Relaxed surfaces of YB2Mn3 (P6/mmm)

Miller indices refer to the conventional cell with roughly a = 5.2 Å, c = 3.0 Å. A slab's termination, or an adsorbate's site, needn't be the most stable one. Unless it was free, the lattice is the bulk crystal's, which may come from another functional.

A (10-10) slab (6 B, 9 Mn and 3 Y atoms, net moment 22.7 μB), relaxed in r2SCAN with the first 6 atoms held:
18
Lattice="3.1128 0 0 0 5.2293 0 0 0 27.3764" pbc="T T F"
Mn 1.556 0 12.179
Y 0 2.615 12.179
B 0 0 13.688
Mn 1.556 1.307 14.443
Mn 1.556 3.922 14.443
B 0 2.615 15.198
Mn 1.556 2.615 7.576
Y 0 0 7.735
B 0 2.615 9.072
Mn 1.556 1.31 9.902
Mn 1.556 3.92 9.902
B 0 0 10.66
Y 0 0 16.728
Mn 1.556 2.615 16.742
B 0 2.615 18.229
Mn 1.556 1.305 19.082
Mn 1.556 3.925 19.082
B 0 0 19.407

A (20-21) slab (24 B, 36 Mn and 12 Y atoms, net moment 93.1 μB), relaxed in r2SCAN:
72
Lattice="5.2293 0 0 0 15.3971 0 0 0 26.2867" pbc="T T F"
Y 0 15.157 7.681
B 2.615 3.531 8.355
B 0 11.057 8.387
Mn 2.615 1.4 8.528
Mn 1.349 5.352 8.647
Mn 3.881 5.352 8.647
Mn 0 8.94 8.556
Mn 1.282 12.81 8.607
Mn 3.947 12.81 8.607
B 2.615 14.539 8.738
B 0 6.839 9.091
Y 0 2.592 9.337
Y 2.615 10.116 9.326
B 0 13.639 10.109
B 2.615 5.96 10.257
Mn 1.304 15.347 10.303
Mn 3.925 15.347 10.303
Mn 2.615 3.797 10.39
Mn 0 11.464 10.428
Mn 1.326 7.638 10.454
Mn 3.903 7.638 10.454
B 2.615 1.627 10.679
B 0 9.299 10.744
Y 2.615 12.677 11.332
Y 0 5.031 11.368
B 0 0.727 11.853
B 2.615 8.44 11.968
Mn 1.303 2.435 12.183
Mn 3.927 2.435 12.183
Mn 1.313 10.112 12.208
Mn 3.916 10.112 12.208
Mn 0 13.993 12.205
Mn 2.615 6.323 12.333
B 2.615 4.148 12.557
B 0 11.838 12.558
Y 2.615 15.248 13.083
Y 0 7.554 13.204
B 0 3.257 13.729
B 2.615 10.965 13.729
Mn 0 1.083 13.954
Mn 1.312 4.97 14.104
Mn 3.917 4.97 14.104
Mn 2.615 8.809 14.082
Mn 1.302 12.69 14.079
Mn 3.928 12.69 14.079
B 0 14.362 14.319
B 2.615 6.678 14.434
Y 2.615 2.375 14.919
Y 0 10.125 14.955
B 2.615 13.503 15.542
B 0 5.778 15.608
Mn 1.289 15.165 15.833
Mn 3.94 15.165 15.833
Mn 0 3.608 15.897
Mn 2.615 11.338 15.859
B 0 1.446 16.03
Mn 1.31 7.455 15.984
Mn 3.919 7.455 15.984
B 2.615 9.163 16.177
Y 2.615 4.813 16.95
Y 0 12.686 16.96
B 2.615 0.566 17.196
B 0 8.263 17.549
Mn 1.266 2.053 17.639
Mn 3.963 2.053 17.639
Mn 1.333 9.993 17.68
Mn 3.896 9.993 17.68
Mn 2.615 13.863 17.731
Mn 0 6.005 17.758
B 0 3.874 17.931
B 2.615 11.745 17.9
Y 2.615 7.646 18.605

A (11-21) slab (24 B, 36 Mn and 12 Y atoms, net moment 91.4 μB), relaxed in r2SCAN:
72
Lattice="8.1305 0 0 0 9.0573 0 0 0 27.3125" pbc="T T F"
Mn 1.005 0 7.652
Y 5.675 0 8.498
Y 1.533 4.529 8.596
B 1.748 1.614 8.719
Mn 7.846 2.248 8.721
Mn 3.81 2.272 8.704
B 5.826 2.855 8.73
B 5.826 6.202 8.73
Mn 3.81 6.785 8.704
Mn 7.846 6.809 8.721
B 1.748 7.444 8.719
Mn 6.907 4.529 9.594
Mn 2.908 0 9.65
Y 0.001 0 10.633
Y 4.111 4.529 10.563
B 4.072 1.507 10.7
Mn 6.116 2.245 10.676
Mn 2.066 2.314 10.666
B 0.017 3.046 10.691
B 0.017 6.012 10.691
Mn 2.066 6.743 10.666
Mn 6.116 6.812 10.676
B 4.072 7.55 10.7
Mn 5.26 0 11.647
Mn 1.217 4.529 11.675
Y 2.39 0 12.643
Y 6.453 4.529 12.641
B 6.449 1.498 12.668
Mn 0.353 2.264 12.658
Mn 4.414 2.27 12.655
B 2.383 3.023 12.669
B 2.383 6.035 12.669
Mn 0.353 6.794 12.658
Mn 4.414 6.788 12.655
B 6.449 7.559 12.668
Mn 3.569 4.529 13.643
Mn 7.647 0 13.67
B 0.702 1.506 14.644
B 4.767 3.03 14.644
B 4.767 6.027 14.644
B 0.702 7.551 14.644
Y 4.763 0 14.672
Mn 2.733 2.265 14.654
Mn 6.802 2.259 14.657
Y 0.695 4.529 14.67
Mn 2.733 6.792 14.654
Mn 6.802 6.798 14.657
Mn 1.868 0 15.638
Mn 5.956 4.529 15.666
B 3.069 1.483 16.621
Mn 1.02 2.214 16.646
Mn 5.1 2.283 16.637
B 7.144 3.022 16.612
B 7.144 6.036 16.612
Mn 1.02 6.843 16.646
Mn 5.1 6.774 16.637
B 3.069 7.574 16.621
Y 7.105 0 16.75
Y 3.084 4.529 16.68
Mn 4.309 0 17.718
Mn 0.178 4.529 17.662
B 5.389 1.674 18.583
Mn 3.37 2.281 18.592
Mn 7.406 2.257 18.609
B 1.337 2.915 18.594
B 1.337 6.142 18.594
Mn 3.37 6.777 18.592
Mn 7.406 6.801 18.609
B 5.389 7.384 18.583
Y 1.552 0 18.717
Y 5.541 4.529 18.815
Mn 2.081 4.529 19.66

A (10-11) slab (20 B, 30 Mn and 10 Y atoms, net moment 71.5 μB), relaxed in r2SCAN:
60
Lattice="6.0856 0 0 1.5922 9.444 0 0 0 28.1264" pbc="T T F"
Mn 4.3 2.022 7.788
B 6.153 2.821 8.192
B 4.087 7.752 8.367
Y 1.784 9.319 8.637
Y 3.78 4.897 8.725
Mn 1.944 2.405 9.018
Mn 0.823 4.707 8.976
Mn 3.165 0.006 9.109
Mn 5.849 7.127 9.092
B 3.832 1.849 9.841
B 1.676 6.558 9.773
Mn 5.751 2.73 10.234
Mn 3.564 7.48 10.322
B 1.597 3.649 10.703
B 5.448 8.384 10.75
Y 1.549 0.76 11.506
Mn 4.634 0.754 11.477
Mn 3.51 3.13 11.487
Y 5.421 5.444 11.505
Mn 2.417 5.486 11.481
Mn 7.369 7.848 11.461
B 5.436 2.582 12.363
B 3.177 7.309 12.381
Mn 1.28 3.506 12.808
Mn 5.104 8.218 12.799
B 3.191 4.418 13.205
B 7.028 9.128 13.192
Y 3.184 1.515 14.063
Mn 6.227 1.515 14.063
Mn 5.104 3.869 14.054
Mn 3.981 6.237 14.063
Y 7.023 6.237 14.063
Mn 2.858 8.606 14.073
B 0.933 3.346 14.934
B 4.771 8.057 14.921
Mn 2.857 4.257 15.327
Mn 6.681 8.968 15.319
B 4.784 5.166 15.746
B 0.933 0.448 15.763
Mn 1.735 2.276 16.649
Y 4.82 2.27 16.62
Y 2.54 7.031 16.621
Mn 5.544 6.988 16.645
Mn 4.451 9.345 16.639
Mn 6.678 4.627 16.666
B 2.513 4.09 17.377
B 6.364 8.826 17.423
Mn 4.397 4.995 17.804
Mn 0.618 0.301 17.893
B 2.537 1.181 18.285
B 6.285 5.917 18.353
Mn 3.204 3.024 19.017
Mn 2.112 5.347 19.034
Mn 4.425 0.625 19.109
Mn 7.139 7.767 19.15
Y 4.181 7.577 19.401
Y 6.178 3.155 19.489
B 3.874 4.722 19.76
B 0.216 0.209 19.934
Mn 2.069 1.008 20.339

A (0001) slab (8 B, 12 Mn and 4 Y atoms, net moment 29.1 μB), relaxed in r2SCAN with the first 12 atoms held:
24
Lattice="5.2293 0 0 -2.6146 4.5287 0 0 0 26.1949" pbc="T T F"
Mn 2.615 0 10.763
Mn -1.307 2.264 10.763
Mn 1.307 2.264 10.763
Y 0 0 12.319
B 2.615 1.51 12.319
B 0 3.019 12.319
Mn 2.615 0 13.876
Mn -1.307 2.264 13.876
Mn 1.307 2.264 13.876
Y 0 0 15.432
B 2.615 1.51 15.432
B 0 3.019 15.432
Mn 2.615 0 7.705
Mn -1.307 2.264 7.705
Mn 1.307 2.264 7.705
Y 0 0 9.114
B 2.615 1.51 9.253
B 0 3.019 9.253
Mn 2.615 0 16.982
Mn -1.307 2.264 16.982
Mn 1.307 2.264 16.982
B 2.615 1.51 18.281
B 0 3.019 18.281
Y 0 0 18.602

A (30-31) slab (32 B, 48 Mn and 16 Y atoms, net moment 124.7 μB), relaxed in r2SCAN:
96
Lattice="10.703 0 0 -2.5549 10.1416 0 0 0 26.1661" pbc="T T F"
Mn 8.508 2.141 7.619
Mn 4.888 2.63 8.358
B 2.82 3.418 8.396
Mn 4.276 5.083 8.361
Y 9.104 5.109 8.373
Mn 3.61 7.69 8.368
B 1.519 8.459 8.421
Y 7.88 9.953 8.374
Mn 2.987 10.139 8.366
B 6.694 1.683 8.53
B 5.411 6.759 8.58
Mn 0.812 2.901 8.909
Mn -0.449 7.976 9.019
Y 2.72 0.691 9.562
B 9.429 2.373 9.569
Y 1.444 5.751 9.566
Mn 8.059 0.649 9.694
Mn 7.409 3.246 9.691
Mn 6.782 5.766 9.694
B 8.154 7.448 9.676
Mn 6.146 8.279 9.697
B 5.462 4.076 9.827
B 4.175 9.138 9.834
Mn 3.43 3.56 10.354
Mn 2.14 8.628 10.364
Mn 0.062 1.356 10.946
Mn -0.579 3.904 10.947
B 1.415 3.049 11.015
B 8.151 4.753 11.042
Mn -1.202 6.434 10.994
Mn -1.844 8.979 10.993
B 6.874 9.818 11.045
Y 5.418 1.36 11.086
Y 4.135 6.439 11.1
B 0.142 8.128 11.07
Mn 6.193 4.25 11.798
Mn 4.907 9.332 11.802
B 1.414 0.366 12.351
Mn 2.789 2.052 12.371
Y 8.148 2.052 12.447
B 4.16 3.74 12.417
Mn 2.149 4.582 12.368
B 0.139 5.418 12.352
Mn 1.504 7.112 12.382
Y 6.876 7.125 12.424
B 2.874 8.817 12.421
Mn 0.865 9.665 12.384
Mn 8.865 4.923 13.082
Mn 7.592 10.009 13.084
B 4.149 1.049 13.749
Y 0.161 2.737 13.719
B 2.88 6.114 13.746
Y -1.122 7.806 13.742
Mn 6.16 0.207 13.799
Mn 5.52 2.738 13.796
B 6.895 4.424 13.815
Mn 4.889 5.267 13.782
Mn 4.25 7.819 13.785
B 5.615 9.513 13.814
Mn 2.117 0.54 14.368
Mn 0.847 5.599 14.364
B 0.158 0.037 15.124
Y 2.891 3.429 15.081
B -1.119 5.114 15.121
B 5.613 6.803 15.097
Y 1.619 8.492 15.066
Mn 8.888 0.885 15.219
B 6.894 1.74 15.151
Mn 8.247 3.433 15.22
Mn 7.598 5.953 15.173
Mn 6.956 8.497 15.172
Mn 4.879 1.229 15.812
Mn 3.614 6.303 15.802
B 2.848 0.714 16.339
B 1.579 5.794 16.332
Mn 0.9 1.544 16.475
Mn 0.25 4.141 16.472
Mn -0.392 6.652 16.469
B 8.304 7.483 16.49
Mn -1.028 9.165 16.472
B 9.583 2.417 16.597
Y 5.59 4.099 16.604
Y 4.31 9.181 16.601
Mn 6.203 6.956 17.147
Mn 7.498 1.889 17.257
B 1.616 3.107 17.636
B 0.343 8.172 17.586
B 4.235 6.472 17.745
B 5.489 1.372 17.77
Mn 3.421 2.159 17.808
Mn 2.767 4.793 17.8
Y 8.577 4.978 17.792
Mn 2.144 7.241 17.798
Mn 1.478 9.849 17.806
Y 7.353 9.822 17.793
Mn -0.199 2.649 18.547

A (11-20) slab (8 B, 12 Mn and 4 Y atoms, net moment 32.2 μB), relaxed in r2SCAN with the first 12 atoms held:
24
Lattice="3.1128 0 0 0 9.0573 0 0 0 24.4512" pbc="T T F"
Y 0 0 10.265
B 0 3.019 10.265
Mn 1.556 4.529 10.265
B 0 6.038 10.265
Mn 1.556 2.264 11.572
Mn 1.556 6.793 11.572
Mn 1.556 0 12.879
B 0 1.51 12.879
Y 0 4.529 12.879
B 0 7.548 12.879
Mn 1.556 2.264 14.187
Mn 1.556 6.793 14.187
Mn 1.556 0 7.547
Y 0 4.529 7.843
B 0 1.413 7.897
B 0 7.644 7.897
Mn 1.556 2.297 8.888
Mn 1.556 6.76 8.888
Y 0 0 15.382
B 0 2.943 15.544
B 0 6.114 15.544
Mn 1.556 4.529 15.581
Mn 1.556 2.209 16.92
Mn 1.556 6.848 16.92

A (21-31) slab (28 B, 42 Mn and 14 Y atoms, net moment 110.7 μB), relaxed in r2SCAN with the first 34 atoms held:
84
Lattice="8.1305 0 0 -1.4039 12.09 0 0 0 25.7991" pbc="T T F"
Mn 4.555 5.382 10.9
Mn 3.853 11.427 10.9
B 4.065 1.131 11.15
B 3.363 7.176 11.15
Mn 2.033 1.696 11.65
Mn 6.098 1.696 11.65
Y 1.682 4.719 11.65
Mn 1.331 7.741 11.65
Mn 5.396 7.741 11.65
Y 0.98 10.764 11.65
B 0 2.262 12.15
B -0.702 8.307 12.15
Mn 6.939 4.056 12.4
Mn 6.237 10.101 12.4
B 5.747 5.85 12.65
B 5.045 11.895 12.65
Mn 0.351 0.37 13.15
Mn 4.416 0.37 13.15
Y 4.065 3.393 13.15
Mn -0.351 6.415 13.15
Mn 3.714 6.415 13.15
Y 3.363 9.438 13.15
B 2.384 0.936 13.65
B 1.682 6.981 13.65
Mn 1.192 2.73 13.899
Mn 0.49 8.775 13.899
B 0 4.524 14.149
B -0.702 10.569 14.149
Y 6.449 2.067 14.649
Mn 2.033 5.089 14.649
Mn 6.098 5.089 14.649
Y 5.747 8.112 14.649
Mn 1.331 11.134 14.649
Mn 5.396 11.134 14.649
Mn -0.237 8.156 7.768
Mn 0.625 1.779 7.905
B -0.171 11.792 8.053
B 7.462 3.559 8.205
B -1.068 10.297 8.271
Y 5.59 1.39 8.62
Mn 1.481 4.201 8.591
Y 4.808 7.358 8.611
Mn 5.497 4.299 8.668
Mn 0.927 10.252 8.73
Mn 4.847 10.386 8.69
B 3.412 4.932 9.174
B 2.752 10.989 9.202
Mn 2.811 0.614 9.29
Mn 2.211 6.667 9.446
B 0.992 8.404 9.645
B 1.672 2.394 9.714
Mn 3.696 3.013 10.102
Mn 7.767 2.979 10.136
Y 7.397 6.039 10.096
Mn 7.061 9.048 10.084
Mn 3.012 9.076 10.106
Y 8.07 0.01 10.253
B 5.727 3.561 10.686
B 5.038 9.617 10.688
B 4.047 5.633 15.129
B 3.344 11.663 15.127
Mn 3.536 1.372 15.409
Mn 2.85 7.424 15.402
B 1.699 9.25 15.605
B 2.34 3.195 15.703
Mn 0.301 3.807 16.142
Y 0.72 0.734 16.165
Mn 4.399 3.747 16.191
Y 0.007 6.76 16.175
Mn 3.727 9.778 16.194
Mn -0.354 9.864 16.193
B 5.749 10.419 16.535
B 6.442 4.4 16.576
Mn 5.903 0.085 16.883
Mn 5.202 6.143 16.871
B 4.689 1.802 17.132
B 4.034 7.886 17.126
Y 2.578 5.39 17.618
Mn 1.966 8.452 17.605
Mn 2.728 2.382 17.688
Mn 5.943 8.727 17.704
Y 1.829 11.362 17.658
Mn 6.493 2.685 17.756
B -0.02 8.852 17.885

A (21-30) slab (12 B, 18 Mn and 6 Y atoms, net moment 48.4 μB), relaxed in r2SCAN with the first 15 atoms held:
36
Lattice="3.1128 0 0 0 13.8353 0 0 0 25.8553" pbc="T T F"
B 0 10.871 11.073
Mn 1.556 2.471 11.359
Mn 1.556 9.388 11.359
B 0 7.906 11.644
Y 0 4.941 12.214
Mn 1.556 11.859 12.214
B 0 1.976 12.785
Mn 1.556 0.494 13.07
Mn 1.556 7.412 13.07
B 0 12.847 13.356
Mn 1.556 2.965 13.926
Y 0 9.882 13.926
B 0 6.918 14.497
Mn 1.556 5.435 14.782
Mn 1.556 12.353 14.782
Mn 1.556 13.244 7.852
B 0 0.782 7.959
B 0 11.958 8.477
Mn 1.556 1.952 8.676
Y 0 8.92 8.976
Mn 1.556 4.503 9.52
B 0 5.93 9.622
Mn 1.556 11.289 9.603
B 0 2.952 9.906
Y 0 -0.001 10.527
Mn 1.556 6.959 10.455
B 0 3.923 15.149
Y 0 0.977 15.531
Mn 1.556 7.895 15.671
B 0 11.931 16.245
Mn 1.556 3.422 16.548
Mn 1.556 10.382 16.584
B 0 8.82 16.866
Y 0 5.929 17.269
Mn 1.556 12.91 17.468
Mn 1.556 8.366 18.344
